Relaxed structures from a DFT study of Ag on Hf's site in HfO2 (P21/c)

They can include metastable forms and reference structures, such as a clean host or a free molecule. Learned potentials proposed many of the starting structures, and made any amorphous part.

The perfect supercell (96 Hf and 192 O atoms), relaxed in HSE06:
288
Lattice="11.9564 0 -10.4611 -14.476 -5.1816 -5.2033 -8.4978 10.3633 -10.4339" pbc="T T T"
Hf -10.123 5.397 -24.574
O -6.576 6.516 -23.606
O -11.21 3.847 -23.374
O -9.38 6.053 -22.687
O -4.266 6.053 -22.694
Hf -12.776 4.966 -22.399
Hf -7.663 4.966 -22.405
Hf -5.442 7.557 -21.969
O -8.838 3.463 -21.681
O -7.009 1.257 -20.994
O -7.009 6.438 -20.994
O -1.895 6.438 -21.001
O -11.642 3.925 -20.762
O -6.528 3.925 -20.769
O -1.415 9.107 -20.776
O -9.812 1.719 -20.075
O -4.699 1.719 -20.082
O -9.812 6.901 -20.075
O -4.698 6.901 -20.082
O 0.415 6.901 -20.089
Hf -13.209 2.806 -19.787
Hf -8.095 2.806 -19.793
Hf -2.981 2.806 -19.8
Hf -2.981 7.988 -19.8
Hf 2.132 7.988 -19.807
Hf -5.874 0.215 -19.357
Hf -10.988 5.397 -19.351
Hf -5.874 5.397 -19.357
Hf -0.761 5.397 -19.364
Hf -16.101 5.397 -19.344
O -14.384 4.31 -19.062
O -9.271 4.31 -19.069
O -4.157 4.31 -19.076
O 0.956 9.491 -19.083
O -7.441 1.334 -18.382
O -2.327 1.334 -18.389
O -12.555 6.516 -18.375
O -7.441 6.516 -18.382
O -2.327 6.516 -18.389
O 2.786 6.516 -18.396
O -6.961 -1.334 -18.157
O -12.074 3.847 -18.15
O -6.961 3.847 -18.157
O -1.847 3.847 -18.164
O -1.847 9.029 -18.164
O -17.188 3.847 -18.143
O -10.244 0.872 -17.463
O -5.131 0.872 -17.47
O -0.017 0.872 -17.477
O -15.358 6.053 -17.456
O -10.244 6.053 -17.463
O -5.131 6.053 -17.47
O -0.017 6.053 -17.477
O 5.096 6.053 -17.484
Hf -8.527 -0.215 -17.182
Hf -3.414 -0.215 -17.188
Hf -18.754 4.966 -17.168
Hf -13.641 4.966 -17.175
Hf -8.527 4.966 -17.182
Hf -3.414 4.966 -17.188
Hf 1.7 4.966 -17.195
Hf -1.193 2.375 -16.752
Hf -1.193 7.557 -16.752
Hf 3.92 7.557 -16.759
Hf -11.42 2.375 -16.739
Hf -6.307 2.375 -16.745
Hf -11.42 7.557 -16.739
Hf -6.307 7.557 -16.745
O -4.59 -1.719 -16.464
O -14.817 3.463 -16.45
O -9.703 3.463 -16.457
O -4.59 3.463 -16.464
O 0.524 3.463 -16.471
O -4.59 8.644 -16.464
O 0.524 8.644 -16.471
O -2.76 -3.925 -15.777
O -12.987 1.257 -15.763
O -7.873 1.257 -15.77
O -2.76 1.257 -15.777
O 2.354 1.257 -15.784
O -12.987 6.438 -15.763
O -7.873 6.438 -15.77
O -2.76 6.438 -15.777
O 2.354 6.438 -15.784
O -2.279 -1.257 -15.552
O -2.279 3.925 -15.552
O 2.834 3.925 -15.559
O -2.279 9.107 -15.552
O -7.393 -1.257 -15.545
O -17.62 3.925 -15.531
O -12.507 3.925 -15.538
O -7.393 3.925 -15.545
O -7.393 9.107 -15.545
O -5.563 -3.463 -14.858
O -0.45 -3.463 -14.865
O -10.677 1.719 -14.851
O -5.563 1.719 -14.858
O -0.45 1.719 -14.865
O 4.664 1.719 -14.872
O -10.677 6.901 -14.851
O -5.563 6.901 -14.858
O -0.45 6.901 -14.865
O -15.79 1.719 -14.845
O -15.79 6.901 -14.845
Hf -8.96 -2.375 -14.57
Hf -3.846 -2.375 -14.577
Hf 1.267 -2.375 -14.583
Hf -19.187 2.806 -14.556
Hf -14.073 2.806 -14.563
Hf -8.96 2.806 -14.57
Hf -3.846 2.806 -14.577
Hf 1.267 2.806 -14.583
Hf 6.381 2.806 -14.59
Hf -8.96 7.988 -14.57
Hf -3.846 7.988 -14.577
Hf -11.853 0.215 -14.127
Hf -6.739 0.215 -14.134
Hf -1.625 0.215 -14.14
Hf 3.488 0.215 -14.147
Hf -16.966 5.397 -14.12
Hf -11.853 5.397 -14.127
Hf -6.739 5.397 -14.134
Hf -1.625 5.397 -14.14
Hf 3.488 5.397 -14.147
O -5.022 -0.872 -13.852
O 0.092 -0.872 -13.859
O -5.022 4.31 -13.852
O 0.092 4.31 -13.859
O 5.205 4.31 -13.866
O -5.022 9.491 -13.852
O -10.135 -0.872 -13.845
O -20.363 4.31 -13.832
O -15.249 4.31 -13.838
O -10.135 4.31 -13.845
O -3.192 -3.847 -13.165
O -13.419 1.334 -13.151
O -8.306 1.334 -13.158
O -3.192 1.334 -13.165
O 1.921 1.334 -13.172
O 7.035 1.334 -13.179
O -13.419 6.516 -13.151
O -8.306 6.516 -13.158
O -3.192 6.516 -13.165
O 1.921 6.516 -13.172
O -12.939 -1.334 -12.926
O -7.825 -1.334 -12.933
O -2.712 -1.334 -12.94
O 2.402 -1.334 -12.947
O -18.052 3.847 -12.92
O -12.939 3.847 -12.926
O -7.825 3.847 -12.933
O -2.712 3.847 -12.94
O 2.402 3.847 -12.947
O -7.825 9.029 -12.933
O -0.882 0.872 -12.253
O 4.232 0.872 -12.26
O 9.345 0.872 -12.267
O -0.882 6.053 -12.253
O -5.996 -4.31 -12.246
O -16.223 0.872 -12.233
O -11.109 0.872 -12.239
O -5.996 0.872 -12.246
O -11.109 6.053 -12.239
O -5.996 6.053 -12.246
Hf -14.505 -0.215 -11.951
Hf -9.392 -0.215 -11.958
Hf -4.278 -0.215 -11.965
Hf 0.835 -0.215 -11.971
Hf 5.949 -0.215 -11.978
Hf -14.505 4.966 -11.951
Hf -9.392 4.966 -11.958
Hf -4.278 4.966 -11.965
Hf 0.835 4.966 -11.971
Hf -7.171 -2.806 -11.522
Hf -2.058 -2.806 -11.529
Hf -17.398 2.375 -11.508
Hf -12.285 2.375 -11.515
Hf -7.171 2.375 -11.522
Hf -2.058 2.375 -11.529
Hf 3.056 2.375 -11.535
Hf 8.169 2.375 -11.542
Hf -12.285 7.557 -11.515
Hf -7.171 7.557 -11.522
Hf -2.058 7.557 -11.529
O 4.773 -1.719 -11.254
O 4.773 3.463 -11.254
O -10.568 -1.719 -11.233
O -5.454 -1.719 -11.24
O -0.341 -1.719 -11.247
O -15.681 3.463 -11.226
O -10.568 3.463 -11.233
O -5.454 3.463 -11.24
O -0.341 3.463 -11.247
O -10.568 8.644 -11.233
O -5.454 8.644 -11.24
O -3.624 -3.925 -10.553
O -3.624 1.257 -10.553
O 1.489 1.257 -10.56
O 6.603 1.257 -10.567
O -3.624 6.438 -10.553
O -8.738 -3.925 -10.546
O -13.852 1.257 -10.54
O -8.738 1.257 -10.546
O -8.738 6.438 -10.546
O -13.371 -1.257 -10.314
O -8.258 -1.257 -10.321
O -3.144 -1.257 -10.328
O 1.969 -1.257 -10.335
O -13.371 3.925 -10.314
O -8.258 3.925 -10.321
O -3.144 3.925 -10.328
O 1.969 3.925 -10.335
O -8.258 9.107 -10.321
O -11.541 -3.463 -9.628
O -6.428 -3.463 -9.634
O -11.541 1.719 -9.628
O -6.428 1.719 -9.634
O -1.314 1.719 -9.641
O 3.799 1.719 -9.648
O -6.428 6.901 -9.634
Hf -4.711 -2.375 -9.353
Hf 0.403 -2.375 -9.36
Hf -4.711 2.806 -9.353
Hf 0.403 2.806 -9.36
Hf -14.938 -2.375 -9.339
Hf -9.824 -2.375 -9.346
Hf -9.824 2.806 -9.346
Hf -12.717 0.215 -8.903
Hf -7.604 0.215 -8.91
Hf -2.49 0.215 -8.917
Hf 2.623 0.215 -8.923
Hf 7.737 0.215 -8.93
Hf -7.604 5.397 -8.91
Hf -2.49 5.397 -8.917
O -16.114 -0.872 -8.615
O -11 -0.872 -8.621
O -5.887 -0.872 -8.628
O -0.773 -0.872 -8.635
O 4.341 -0.872 -8.642
O -11 4.31 -8.621
O -5.887 4.31 -8.628
O -0.773 4.31 -8.635
O 6.17 1.334 -7.955
O -9.17 -3.847 -7.935
O -9.17 1.334 -7.935
O -4.057 1.334 -7.941
O 1.057 1.334 -7.948
O -4.057 6.516 -7.941
O -13.804 -1.334 -7.703
O -8.69 -1.334 -7.709
O -3.576 -1.334 -7.716
O 1.537 -1.334 -7.723
O -8.69 3.847 -7.709
O -3.576 3.847 -7.716
O -11.974 -4.31 -7.016
O -6.86 0.872 -7.023
O -1.747 0.872 -7.029
O 3.367 0.872 -7.036
Hf 5.084 -0.215 -6.755
Hf -10.257 -0.215 -6.734
Hf -5.143 -0.215 -6.741
Hf -0.029 -0.215 -6.748
Hf -5.143 4.966 -6.741
Hf -13.15 -2.806 -6.291
Hf -8.036 -2.806 -6.298
Hf -8.036 2.375 -6.298
Hf -2.922 2.375 -6.305
Hf 2.191 2.375 -6.312
O -11.432 -1.719 -6.01
O -6.319 -1.719 -6.016
O -1.205 -1.719 -6.023
O -6.319 3.463 -6.016
O -1.205 3.463 -6.023
O -9.603 -3.925 -5.323
O -4.489 1.257 -5.329
O 0.624 1.257 -5.336
O -9.122 -1.257 -5.098
O -4.009 -1.257 -5.104
O -4.009 3.925 -5.104
O -2.179 1.719 -4.417
Hf -5.575 -2.375 -4.129
Hf -3.355 0.215 -3.693
Hf 1.759 0.215 -3.7
O -6.751 -0.872 -3.405
O -1.638 -0.872 -3.411
O 0.192 1.334 -2.724
O -4.441 -1.334 -2.493
Hf -0.894 -0.215 -1.524

A periodic cell (1 Ag, 47 Hf and 96 O atoms, charge +1), relaxed in HSE06:
144
Lattice="-4.2489 10.3633 -5.2169 4.2489 10.3633 5.2169 11.0918 -5.1816 -5.2374" pbc="T T T"
Hf 7.695 5.421 -8.958
O 6.151 6.526 -7.952
O 6.668 3.86 -7.746
O 6.641 9.039 -7.722
O 8.509 0.901 -7.073
O 8.466 6.062 -7.066
O 3.379 6.065 -7.038
O 8.483 11.247 -7.042
Hf 5.07 4.974 -6.745
Hf 5.068 10.146 -6.743
Hf 7.311 2.39 -6.329
Hf 2.13 7.576 -6.279
Hf 7.291 7.565 -6.315
O 9.031 3.486 -6.086
O 9.022 -1.728 -6.047
O 3.892 3.456 -6.006
O 3.908 8.648 -6.034
O 9.009 8.659 -6.027
O 10.841 -3.925 -5.35
O 0.74 6.317 -5.4
O 10.843 6.452 -5.359
O 10.883 11.62 -5.361
O 5.756 1.252 -5.346
O 10.849 1.255 -5.345
O 5.743 6.439 -5.338
O 5.736 11.621 -5.334
O 0.631 11.714 -5.319
O 1.155 9.222 -5.25
O 6.216 3.924 -5.123
O 6.221 9.107 -5.11
O 8.064 1.732 -4.457
O 8.067 6.883 -4.458
O 2.953 6.907 -4.427
O -2.215 12.144 -4.391
O 2.949 12.07 -4.427
O 8.069 12.055 -4.44
Hf 4.653 2.809 -4.153
Hf 9.775 2.818 -4.16
Hf 9.767 7.995 -4.151
Hf 9.757 -2.377 -4.145
Hf 4.647 7.99 -4.144
Hf -0.469 13.193 -4.123
Hf 4.668 13.167 -4.126
Hf 9.773 13.164 -4.149
Hf 1.769 5.397 -3.756
Hf 6.9 0.212 -3.737
Hf 11.967 0.213 -3.696
Hf 6.877 5.412 -3.711
Hf 11.983 5.394 -3.719
Hf 1.744 10.562 -3.741
Hf 6.872 10.575 -3.696
Hf 12 10.589 -3.719
Hf 6.9 15.75 -3.686
O -1.571 9.682 -3.595
Ag -0.743 7.943 -3.494
O 8.597 -0.86 -3.438
O 3.476 4.281 -3.418
O 8.588 4.308 -3.423
O 8.559 9.438 -3.37
O 3.458 9.483 -3.414
O 3.483 14.657 -3.417
O 8.601 14.656 -3.412
O 5.3 1.322 -2.734
O 10.413 1.35 -2.734
O 0.232 6.41 -2.7
O 5.315 6.512 -2.727
O 10.424 6.529 -2.742
O 0.196 11.699 -2.728
O 5.302 11.684 -2.714
O 10.427 11.7 -2.743
O 5.321 16.854 -2.746
O 5.751 -1.309 -2.61
O 0.663 3.825 -2.489
O 5.799 3.844 -2.512
O 10.901 3.855 -2.511
O 0.629 8.996 -2.473
O 5.776 9.028 -2.488
O 10.912 9.052 -2.529
O 0.664 14.208 -2.501
O 5.802 14.187 -2.495
O 2.514 0.844 -1.781
O 7.603 0.884 -1.837
O 12.722 6.047 -1.826
O 2.519 6.054 -1.829
O 7.652 6.114 -1.839
O 2.473 11.202 -1.811
O 7.64 11.261 -1.845
O 2.474 16.358 -1.771
Hf 4.37 -0.074 -1.488
Hf -0.886 4.945 -1.512
Hf 4.227 4.974 -1.54
Hf 9.344 4.975 -1.549
Hf 4.2 10.142 -1.533
Hf -0.907 10.222 -1.517
Hf 9.334 10.154 -1.532
Hf -0.905 15.32 -1.523
Hf 4.241 15.312 -1.513
Hf 1.345 2.385 -1.072
Hf 6.483 2.422 -1.084
Hf 11.544 2.372 -1.096
Hf 1.35 7.519 -1.063
Hf 6.438 7.566 -1.071
Hf 11.567 7.565 -1.122
Hf 1.338 12.739 -1.095
Hf 6.435 12.711 -1.081
Hf 1.291 17.89 -1.148
O 3.049 3.474 -0.801
O 8.171 3.487 -0.801
O 13.267 3.458 -0.806
O 3.035 8.636 -0.8
O 3.056 13.801 -0.804
O 8.084 8.775 -0.646
O 4.881 6.457 -0.115
O 9.983 6.453 -0.134
O 4.858 11.605 -0.097
O 0.232 3.925 0.121
O 10.476 3.931 0.106
O 5.363 3.95 0.104
O 0.236 9.12 0.113
O 5.34 9.114 0.136
O 10.485 9.092 0.063
O 5.369 14.209 0.131
O 0.238 14.295 0.11
O 0.26 19.469 0.087
O 7.222 6.849 0.78
O 2.069 6.888 0.804
O 12.293 6.898 0.774
O 7.238 11.941 0.798
O 2.056 12.086 0.804
O 2.052 17.386 0.765
Hf 8.975 7.899 1.051
Hf 3.775 7.986 1.082
Hf 3.771 13.176 1.088
Hf 6.03 5.38 1.522
Hf 5.907 10.606 1.548
O 2.607 4.331 1.815
O 2.6 9.492 1.805
O 2.614 14.696 1.791
O 7.484 9.167 2.111
O 4.45 6.523 2.502
O 4.434 11.688 2.499
O 4.872 9.023 2.725
O 7.414 8.591 3.438
Hf 3.326 10.139 3.707

A periodic cell (1 Ag, 47 Hf and 96 O atoms, charge -1), relaxed in HSE06:
144
Lattice="-4.2489 10.3633 -5.2169 4.2489 10.3633 5.2169 11.0918 -5.1816 -5.2374" pbc="T T T"
Hf 7.69 5.428 -8.952
O 6.152 6.535 -7.958
O 6.659 3.855 -7.744
O 6.651 9.038 -7.73
O 8.482 0.86 -7.029
O 3.369 6.056 -7.048
O 8.453 6.063 -7.034
O 8.483 11.233 -7.029
Hf 5.064 4.975 -6.764
Hf 5.071 10.144 -6.755
Hf 7.297 2.378 -6.321
Hf 2.135 7.58 -6.278
Hf 7.296 7.578 -6.312
O -1.189 8.643 -6.209
O 9.016 -1.744 -6.053
O 9.026 3.466 -6.075
O 3.955 8.611 -6.056
O 3.912 3.452 -6.046
O 9.029 8.649 -6.043
O 10.835 -3.916 -5.359
O 0.756 6.305 -5.398
O 10.841 6.451 -5.35
O 5.735 1.252 -5.345
O 10.851 1.256 -5.348
O 5.751 6.432 -5.344
O 5.737 11.615 -5.343
O 10.88 11.614 -5.327
O 0.584 11.662 -5.336
O 1.282 9.217 -5.243
O 6.221 3.921 -5.124
O 6.238 9.114 -5.115
O 8.045 1.734 -4.438
O 2.966 6.905 -4.415
O 8.048 6.913 -4.424
O -2.224 12.14 -4.398
O 2.923 12.069 -4.433
O 8.049 12.09 -4.422
Hf 9.75 -2.37 -4.153
Hf 9.767 2.805 -4.159
Hf 4.652 7.992 -4.153
Hf 9.766 7.997 -4.157
Hf 9.781 13.165 -4.16
Hf 4.653 2.803 -4.146
Hf -0.467 13.171 -4.137
Hf 4.641 13.165 -4.149
Hf 1.769 5.396 -3.759
Hf 1.73 10.546 -3.763
Hf 6.86 0.212 -3.714
Hf 11.984 0.208 -3.699
Hf 6.87 5.397 -3.712
Hf 11.984 5.39 -3.712
Hf 6.871 10.582 -3.705
Hf 11.976 10.567 -3.702
Hf 6.869 15.767 -3.697
Ag -0.753 7.937 -3.486
O -1.614 9.674 -3.487
O 8.599 -0.849 -3.448
O 3.492 4.312 -3.433
O 8.599 4.321 -3.445
O 3.478 9.494 -3.428
O 8.599 9.507 -3.437
O 3.48 14.675 -3.445
O 8.6 14.679 -3.442
O 5.291 16.876 -2.757
O 5.322 1.35 -2.737
O 10.424 1.344 -2.739
O 0.227 6.403 -2.701
O 5.314 6.519 -2.734
O 10.416 6.518 -2.744
O 0.186 11.693 -2.722
O 5.297 11.697 -2.732
O 10.413 11.699 -2.724
O 5.797 -1.348 -2.572
O 0.669 3.826 -2.499
O 10.897 3.846 -2.512
O 5.793 3.853 -2.509
O 0.634 8.993 -2.478
O 5.788 9.03 -2.508
O 10.903 9.031 -2.526
O 0.673 14.202 -2.504
O 5.792 14.203 -2.511
O 2.502 0.884 -1.816
O 7.614 0.868 -1.826
O 7.608 6.036 -1.812
O 12.721 6.038 -1.825
O 2.512 6.052 -1.824
O 2.474 11.194 -1.81
O 7.607 11.217 -1.81
O 2.486 16.362 -1.776
Hf 4.237 -0.254 -1.512
Hf -0.894 4.935 -1.515
Hf 4.223 4.967 -1.538
Hf 9.328 4.959 -1.539
Hf 4.206 10.143 -1.54
Hf 9.328 10.145 -1.539
Hf -0.918 10.209 -1.507
Hf -0.87 15.347 -1.52
Hf 4.238 15.325 -1.524
Hf 1.335 2.371 -1.098
Hf 6.426 2.369 -1.1
Hf 11.552 2.376 -1.097
Hf 1.355 7.521 -1.059
Hf 11.542 7.546 -1.11
Hf 6.436 7.556 -1.098
Hf 1.342 12.729 -1.101
Hf 6.432 12.733 -1.093
Hf 1.424 17.968 -1.079
O 8.159 3.446 -0.83
O 3.039 3.477 -0.808
O 13.275 3.451 -0.826
O 3.041 8.634 -0.803
O 8.17 8.615 -0.847
O 3.061 13.79 -0.82
O 4.868 6.437 -0.123
O 9.984 6.431 -0.138
O 4.871 11.593 -0.12
O 0.225 3.933 0.115
O 5.355 3.933 0.103
O 10.462 3.921 0.098
O 0.233 9.117 0.115
O 5.356 9.094 0.101
O 10.475 9.107 0.068
O 5.362 14.214 0.119
O 0.249 14.286 0.107
O 0.237 19.495 0.097
O 2.074 6.895 0.81
O 7.166 6.919 0.81
O 12.286 6.907 0.779
O 2.06 12.075 0.799
O 7.18 12.096 0.79
O 1.994 17.363 0.887
Hf 3.808 7.983 1.092
Hf 8.903 7.993 1.067
Hf 3.789 13.152 1.084
Hf 6.011 5.394 1.524
Hf 6.027 10.574 1.516
O 7.768 9.549 1.722
O 2.618 4.33 1.809
O 2.604 9.48 1.801
O 2.612 14.677 1.792
O 4.45 6.516 2.492
O 4.43 11.685 2.489
O 4.917 9.03 2.702
Hf 3.358 10.142 3.681

A periodic cell (1 Ag, 47 Hf and 96 O atoms, charge -2, net moment 1 μB), relaxed in HSE06:
144
Lattice="-4.2489 10.3633 -5.2169 4.2489 10.3633 5.2169 11.0918 -5.1816 -5.2374" pbc="T T T"
Hf 7.72 5.423 -8.93
O 6.144 6.539 -7.948
O 6.651 3.85 -7.738
O 6.651 9.04 -7.731
O 8.475 0.856 -7.031
O 3.368 6.052 -7.041
O 8.44 6.067 -6.997
O 8.467 11.237 -7.032
Hf 5.071 4.976 -6.763
Hf 5.072 10.142 -6.753
Hf 7.305 2.375 -6.324
Hf 2.141 7.575 -6.274
Hf 7.291 7.575 -6.31
O -1.211 8.646 -6.218
O 9.023 3.457 -6.061
O 3.955 8.608 -6.054
O 9.018 -1.743 -6.048
O 3.914 3.454 -6.04
O 9.022 8.65 -6.04
O 10.836 -3.912 -5.362
O 0.751 6.309 -5.382
O 10.844 6.445 -5.354
O 5.736 1.253 -5.344
O 10.84 1.267 -5.323
O 5.746 6.432 -5.337
O 5.732 11.615 -5.339
O 10.79 11.611 -5.348
O 0.578 11.654 -5.329
O 1.277 9.21 -5.242
O 6.221 3.924 -5.121
O 6.232 9.119 -5.11
O 8.038 1.733 -4.43
O 2.965 6.908 -4.411
O 8.036 6.926 -4.405
O 2.922 12.069 -4.43
O 8.033 12.101 -4.414
O -2.235 12.171 -4.388
Hf 9.758 -2.37 -4.156
Hf 9.765 2.806 -4.153
Hf 9.766 7.989 -4.156
Hf 9.781 13.165 -4.162
Hf 4.656 2.805 -4.141
Hf 4.652 7.993 -4.146
Hf -0.468 13.176 -4.133
Hf 4.634 13.16 -4.144
Hf 6.861 0.212 -3.71
Hf 11.98 0.223 -3.705
Hf 1.768 5.404 -3.72
Hf 6.872 5.397 -3.708
Hf 11.978 5.39 -3.718
Ag -0.657 7.916 -3.718
Hf 1.717 10.53 -3.735
Hf 6.872 10.584 -3.701
Hf 11.973 10.571 -3.716
Hf 6.869 15.767 -3.692
O 8.597 -0.852 -3.444
O 3.496 4.31 -3.423
O 8.597 4.325 -3.438
O 3.493 9.504 -3.428
O 8.6 9.512 -3.439
O -1.631 9.719 -3.439
O 3.482 14.672 -3.441
O 8.594 14.679 -3.435
O 5.32 1.347 -2.732
O 10.412 1.345 -2.729
O 5.325 6.522 -2.73
O 10.411 6.509 -2.744
O 0.195 11.721 -2.718
O 5.307 11.702 -2.728
O 10.41 11.696 -2.726
O 5.294 16.879 -2.75
O 5.797 -1.349 -2.566
O 0.287 6.372 -2.612
O 0.675 3.804 -2.498
O 5.802 3.848 -2.508
O 10.893 3.846 -2.503
O 5.794 9.032 -2.503
O 10.889 9.012 -2.519
O 0.673 14.216 -2.501
O 5.79 14.207 -2.501
O 0.735 9.073 -2.431
O 2.5 0.884 -1.811
O 7.612 0.862 -1.821
O 7.609 6.033 -1.802
O 12.719 6.041 -1.827
O 2.574 6.087 -1.817
O 2.511 11.237 -1.814
O 7.609 11.217 -1.803
O 2.498 16.371 -1.801
Hf 4.232 -0.256 -1.509
Hf -0.882 4.96 -1.521
Hf 4.232 4.968 -1.532
Hf 9.328 4.96 -1.532
Hf 4.209 10.148 -1.537
Hf 9.334 10.144 -1.54
Hf -0.91 10.17 -1.544
Hf -0.887 15.346 -1.521
Hf 4.238 15.325 -1.516
Hf 1.333 2.372 -1.093
Hf 6.424 2.361 -1.089
Hf 11.545 2.379 -1.091
Hf 1.339 7.543 -1.083
Hf 11.551 7.549 -1.108
Hf 6.44 7.559 -1.093
Hf 1.336 12.731 -1.1
Hf 6.435 12.737 -1.085
Hf 1.4 17.943 -1.081
O 8.159 3.441 -0.828
O 3.043 3.478 -0.81
O 13.26 3.464 -0.821
O 3.057 8.644 -0.797
O 8.175 8.615 -0.845
O 3.055 13.809 -0.806
O 4.882 6.437 -0.115
O 9.987 6.434 -0.134
O 4.877 11.596 -0.115
O 0.226 3.946 0.112
O 5.36 3.929 0.107
O 10.454 3.923 0.106
O 0.229 9.105 0.131
O 5.368 9.096 0.106
O 10.477 9.11 0.075
O 5.364 14.22 0.128
O 0.245 14.285 0.106
O 0.23 19.491 0.101
O 2.073 6.901 0.805
O 7.177 6.919 0.809
O 12.288 6.907 0.786
O 2.061 12.073 0.799
O 7.183 12.097 0.797
O 1.939 17.272 0.794
Hf 3.8 7.989 1.088
Hf 8.906 7.994 1.07
Hf 3.789 13.157 1.091
Hf 6.013 5.397 1.524
Hf 6.023 10.574 1.521
O 7.77 9.551 1.723
O 2.616 4.342 1.802
O 2.595 9.479 1.805
O 2.614 14.672 1.803
O 4.45 6.52 2.492
O 4.426 11.678 2.489
O 4.906 9.038 2.698
Hf 3.358 10.144 3.687

A periodic cell (1 Ag, 47 Hf and 96 O atoms, charge -2, net moment 1 μB), relaxed in HSE06:
144
Lattice="-4.2489 10.3633 -5.2169 4.2489 10.3633 5.2169 11.0918 -5.1816 -5.2374" pbc="T T T"
Hf 7.722 5.423 -8.932
O 6.146 6.538 -7.95
O 6.653 3.85 -7.74
O 6.653 9.04 -7.733
O 8.477 0.856 -7.033
O 3.37 6.052 -7.043
O 8.442 6.067 -6.999
O 8.469 11.237 -7.034
Hf 5.073 4.976 -6.765
Hf 5.075 10.142 -6.755
Hf 7.307 2.374 -6.326
Hf 2.143 7.575 -6.276
Hf 7.293 7.575 -6.312
O -1.208 8.646 -6.22
O 9.026 3.457 -6.062
O 3.957 8.607 -6.056
O 9.02 -1.743 -6.05
O 3.916 3.453 -6.042
O 9.024 8.65 -6.042
O 10.838 -3.912 -5.364
O 0.753 6.308 -5.384
O 10.846 6.445 -5.356
O 5.738 1.252 -5.346
O 10.842 1.266 -5.325
O 5.748 6.432 -5.339
O 5.734 11.614 -5.341
O 10.792 11.611 -5.35
O 0.58 11.654 -5.331
O 1.279 9.21 -5.244
O 6.223 3.924 -5.123
O 6.235 9.119 -5.113
O 8.04 1.733 -4.432
O 2.967 6.908 -4.413
O 8.039 6.926 -4.408
O 2.924 12.069 -4.432
O 8.035 12.101 -4.416
O -2.233 12.171 -4.39
Hf 9.76 -2.37 -4.158
Hf 9.768 2.805 -4.155
Hf 9.768 7.989 -4.158
Hf 9.783 13.165 -4.164
Hf 4.658 2.805 -4.143
Hf 4.654 7.992 -4.148
Hf -0.466 13.176 -4.135
Hf 4.636 13.159 -4.146
Hf 6.863 0.212 -3.712
Hf 11.982 0.222 -3.707
Hf 1.77 5.404 -3.722
Hf 6.875 5.397 -3.71
Hf 11.98 5.39 -3.72
Ag -0.655 7.916 -3.72
Hf 1.719 10.529 -3.737
Hf 6.874 10.584 -3.703
Hf 11.975 10.57 -3.718
Hf 6.871 15.766 -3.694
O 8.599 -0.853 -3.446
O 3.498 4.31 -3.425
O 8.599 4.325 -3.44
O 3.495 9.504 -3.43
O 8.602 9.512 -3.441
O -1.629 9.719 -3.441
O 3.484 14.672 -3.443
O 8.596 14.678 -3.437
O 5.296 16.878 -2.752
O 5.322 1.346 -2.734
O 10.414 1.345 -2.731
O 5.327 6.522 -2.733
O 10.414 6.509 -2.746
O 0.197 11.72 -2.72
O 5.309 11.702 -2.73
O 10.412 11.696 -2.728
O 5.799 -1.35 -2.568
O 0.29 6.371 -2.614
O 0.677 3.804 -2.5
O 5.804 3.848 -2.51
O 10.895 3.845 -2.505
O 5.797 9.032 -2.505
O 10.891 9.012 -2.521
O 0.675 14.216 -2.503
O 5.792 14.206 -2.503
O 0.738 9.072 -2.433
O 2.503 0.884 -1.813
O 7.614 0.862 -1.823
O 7.611 6.033 -1.804
O 12.721 6.041 -1.829
O 2.577 6.087 -1.819
O 2.513 11.237 -1.816
O 7.611 11.217 -1.805
O 2.5 16.371 -1.803
Hf 4.234 -0.257 -1.511
Hf -0.879 4.96 -1.523
Hf 4.234 4.968 -1.534
Hf 9.33 4.959 -1.534
Hf 4.211 10.147 -1.539
Hf 9.336 10.144 -1.542
Hf -0.908 10.169 -1.545
Hf -0.885 15.346 -1.523
Hf 4.24 15.325 -1.518
Hf 1.335 2.372 -1.095
Hf 6.427 2.36 -1.091
Hf 11.547 2.378 -1.093
Hf 1.341 7.543 -1.085
Hf 11.553 7.548 -1.109
Hf 6.442 7.559 -1.095
Hf 1.339 12.731 -1.102
Hf 6.437 12.737 -1.087
Hf 1.402 17.943 -1.083
O 8.161 3.441 -0.83
O 3.046 3.478 -0.812
O 13.262 3.464 -0.823
O 3.059 8.644 -0.799
O 8.177 8.615 -0.847
O 3.057 13.808 -0.808
O 4.885 6.437 -0.117
O 9.989 6.433 -0.135
O 4.879 11.595 -0.117
O 0.228 3.945 0.11
O 5.362 3.928 0.105
O 10.457 3.923 0.104
O 0.231 9.105 0.129
O 5.371 9.096 0.104
O 10.479 9.11 0.073
O 5.366 14.219 0.126
O 0.247 14.285 0.104
O 0.232 19.491 0.099
O 2.075 6.901 0.803
O 7.179 6.919 0.807
O 12.29 6.906 0.784
O 2.064 12.073 0.797
O 7.185 12.097 0.795
O 1.941 17.272 0.793
Hf 3.802 7.989 1.086
Hf 8.908 7.994 1.068
Hf 3.791 13.157 1.089
Hf 6.016 5.396 1.522
Hf 6.025 10.573 1.519
O 7.773 9.551 1.721
O 2.618 4.341 1.8
O 2.597 9.479 1.803
O 2.616 14.672 1.801
O 4.452 6.519 2.49
O 4.428 11.678 2.487
O 4.908 9.037 2.696
Hf 3.36 10.144 3.685
